Relaxed point defects in Ti2Ge3Si (C2221)

Each is one defect in a periodic cell, named by the atoms that it adds and removes. Nearby atoms may have rearranged, and its site needn't be the most stable one. Unless it was free, the lattice is the bulk crystal's, which may come from another functional.

One interstitial Cl atom (ClGe36Si12Ti24), relaxed in r2SCAN with the lattice free:
73
Lattice="0.0503 8.5854 0.0098 7.4799 -4.2481 0.0102 14.8744 -17.1019 -17.5916" pbc="T T T"
Ge 18.654 -18.508 -17.561
Ge 18.687 -15.725 -17.564
Ti 18.668 -12.805 -17.563
Ge 21.202 -14.237 -17.527
Ti 16.182 -17.142 -17.435
Ge 20.907 -20.123 -17.337
Ge 16.407 -13.971 -17.279
Si 19.895 -17.824 -15.378
Ti 19.916 -14.96 -15.354
Ge 14.907 -12.104 -15.362
Ti 17.425 -10.651 -15.373
Ge 17.413 -16.396 -15.313
Ti 14.911 -14.978 -15.341
Si 14.922 -9.243 -15.332
Si 17.533 -13.517 -15.219
Ge 19.823 -12.108 -15.205
Ti 16.171 -12.82 -13.156
Ge 16.136 -9.947 -13.199
Ge 13.676 -5.681 -13.2
Ti 11.242 -4.27 -13.161
Ge 13.652 -11.427 -13.142
Ge 18.582 -11.336 -13.081
Ge 11.201 -10.026 -13.139
Ti 13.711 -8.548 -13.144
Ge 16.173 -7.092 -13.127
Ge 14.899 -13.545 -10.99
Si 12.421 -12.138 -10.998
Ti 9.917 -10.705 -10.995
Ti 14.928 -10.674 -10.996
Ge 12.451 -9.24 -10.979
Si 9.908 -7.87 -10.988
Si 14.948 -7.813 -10.987
Ti 12.453 -6.391 -10.997
Ge 9.947 -4.975 -11.004
Ge 13.73 -7.121 -8.855
Ge 11.263 -2.835 -8.852
Ge 13.711 -9.978 -8.79
Ti 11.151 -8.567 -8.839
Ge 8.712 -7.151 -8.844
Ge 11.215 -5.693 -8.81
Ti 8.691 -4.292 -8.828
Ti 13.689 -4.26 -8.795
Ge 8.737 -1.424 -8.788
Ge 12.395 -7.809 -6.721
Si 7.477 -5.024 -6.674
Ge 9.991 -3.59 -6.671
Si 9.958 -0.718 -6.658
Ti 9.944 -6.435 -6.642
Si 12.42 -4.986 -6.631
Ti 7.453 -2.182 -6.646
Ti 12.463 -2.108 -6.64
Ge 7.475 0.69 -6.625
Ti 6.072 -4.4 -4.652
Ge 8.701 -5.743 -4.496
Ge 8.867 -2.764 -4.532
Ge 6.145 -1.449 -4.523
Ge 11.17 -1.35 -4.485
Ti 8.779 0.027 -4.459
Ge 11.163 -7.163 -4.397
Ti 11.196 -4.264 -4.402
Ge 6.17 1.415 -4.425
Cl 7.005 -3.913 -2.674
Ge 7.371 -0.468 -2.443
Ti 4.978 -2.175 -2.21
Ge 2.433 -0.717 -2.182
Si 4.927 0.678 -2.194
Ti 2.501 2.142 -2.187
Ti 7.474 2.214 -2.231
Ge 4.804 3.32 -2.161
Si 2.525 5.047 -2.216
Si 7.713 -2.349 -1.111
Ti 6.296 -0.06 -0.003
Ge 1.318 5.721 -0.044
